Relaxed crystal structures

Nd2Bi2Ti3O12 (Aea2), relaxed in HSE06:
{"group": "Aea2", "cell": {"a": 5.413, "b": 33.129, "c": 5.383}, "sites": [["Nd", "8b", 0.0022, 0.065, 0], ["Bi", "8b", 0.0253, 0.2113, 0.0751], ["Ti", "4a", 0, 0, 0.4978], ["Ti", "8b", 0.0011, 0.3736, -0.0015], ["O", "8b", 0.0617, 0.1786, 0.4879], ["O", "8b", 0.0739, 0.4437, -0.0072], ["O", "8b", 0.2556, 0.3798, 0.2408], ["O", "8b", 0.2536, 0.1081, 0.2475], ["O", "8b", 0.2503, 0.0115, 0.7438], ["O", "8b", 0.2647, 0.2494, 0.2947]]}

NdInO3 (Pnma), relaxed in HSE06:
{"group": "Pnma", "cell": {"a": 5.92, "b": 8.174, "c": 5.629}, "sites": [["Nd", "4c", 0.0619, 0.25, 0.9798], ["In", "4b", 0, 0, 0.5], ["O", "4c", 0.4476, 0.25, 0.124], ["O", "8d", 0.304, 0.065, 0.6934]]}

Nd2ThO4Te (P4/mmm), relaxed in HSE06:
{"group": "P4/mmm", "cell": {"a": 3.996, "c": 9.308}, "sites": [["Th", "1a", 0, 0, 0], ["Nd", "2h", 0.5, 0.5, 0.2768], ["O", "4i", 0, 0.5, 0.1476], ["Te", "1b", 0, 0, 0.5]]}

SrNd2Al2O7 (I4/mmm), relaxed in HSE06:
{"group": "I4/mmm", "cell": {"a": 3.72, "c": 20.174}, "sites": [["Sr", "2b", 0, 0, 0.5], ["Nd", "4e", 0, 0, 0.3195], ["Al", "4e", 0, 0, 0.0918], ["O", "2a", 0, 0, 0], ["O", "8g", 0, 0.5, 0.1015], ["O", "4e", 0, 0, 0.2019]]}

CaNd2Al2O7 (I4/mmm), relaxed in HSE06:
{"group": "I4/mmm", "cell": {"a": 3.68, "c": 20.176}, "sites": [["Ca", "2b", 0, 0, 0.5], ["Nd", "4e", 0, 0, 0.32], ["Al", "4e", 0, 0, 0.09], ["O", "2a", 0, 0, 0], ["O", "8g", 0, 0.5, 0.0997], ["O", "4e", 0, 0, 0.2019]]}

CaNdAlO4 (P4/nmm), relaxed in HSE06:
{"group": "P4/nmm", "origin": 2, "cell": {"a": 3.644, "c": 12.429}, "sites": [["Ca", "2c", 0.25, 0.25, 0.5986], ["Nd", "2c", 0.25, 0.25, 0.8854], ["Al", "2c", 0.25, 0.25, 0.2695], ["O", "2c", 0.25, 0.25, 0.0771], ["O", "2c", 0.25, 0.25, 0.4165], ["O", "4f", 0.75, 0.25, 0.2487]]}

CaNdAlO4 (Cmmm), relaxed in HSE06:
{"group": "Cmmm", "cell": {"a": 5.209, "b": 12.117, "c": 5.191}, "sites": [["Nd", "4i", 0, 0.1416, 0], ["Ca", "4j", 0, 0.3582, 0.5], ["Al", "2b", 0.5, 0, 0], ["Al", "2d", 0, 0, 0.5], ["O", "8o", 0.2478, 0, 0.2461], ["O", "4i", 0, 0.334, 0], ["O", "4j", 0, 0.1647, 0.5]]}

Nd4O5Te (P-3m1), relaxed in HSE06:
{"group": "P-3m1", "cell": {"a": 3.951, "c": 13.394}, "sites": [["Nd", "2d", "1/3", "2/3", 0.1076], ["Nd", "2d", "1/3", "2/3", 0.6705], ["O", "1a", 0, 0, 0], ["O", "2d", "1/3", "2/3", 0.2843], ["O", "2d", "1/3", "2/3", 0.8482], ["Te", "1b", 0, 0, 0.5]]}

CaNdAlO4 (I4mm), relaxed in HSE06:
{"group": "I4mm", "cell": {"a": 3.672, "c": 12.139}, "sites": [["Ca", "2a", 0, 0, 0], ["Nd", "2a", 0, 0, 0.2841], ["Al", "2a", 0, 0, 0.6327], ["O", "2a", 0, 0, 0.4769], ["O", "2a", 0, 0, 0.8107], ["O", "4b", 0, 0.5, 0.1452]]}

CaNdAlO4 (Pnma), relaxed in HSE06:
{"group": "Pnma", "cell": {"a": 11.565, "b": 6.728, "c": 5.253}, "sites": [["Ca", "4a", 0, 0, 0], ["Nd", "4c", 0.2797, 0.25, 0.9916], ["Al", "4c", 0.0926, 0.25, 0.4321], ["O", "4c", 0.0944, 0.25, 0.7634], ["O", "4c", 0.4537, 0.25, 0.2129], ["O", "8d", 0.1634, 0.0452, 0.2802]]}
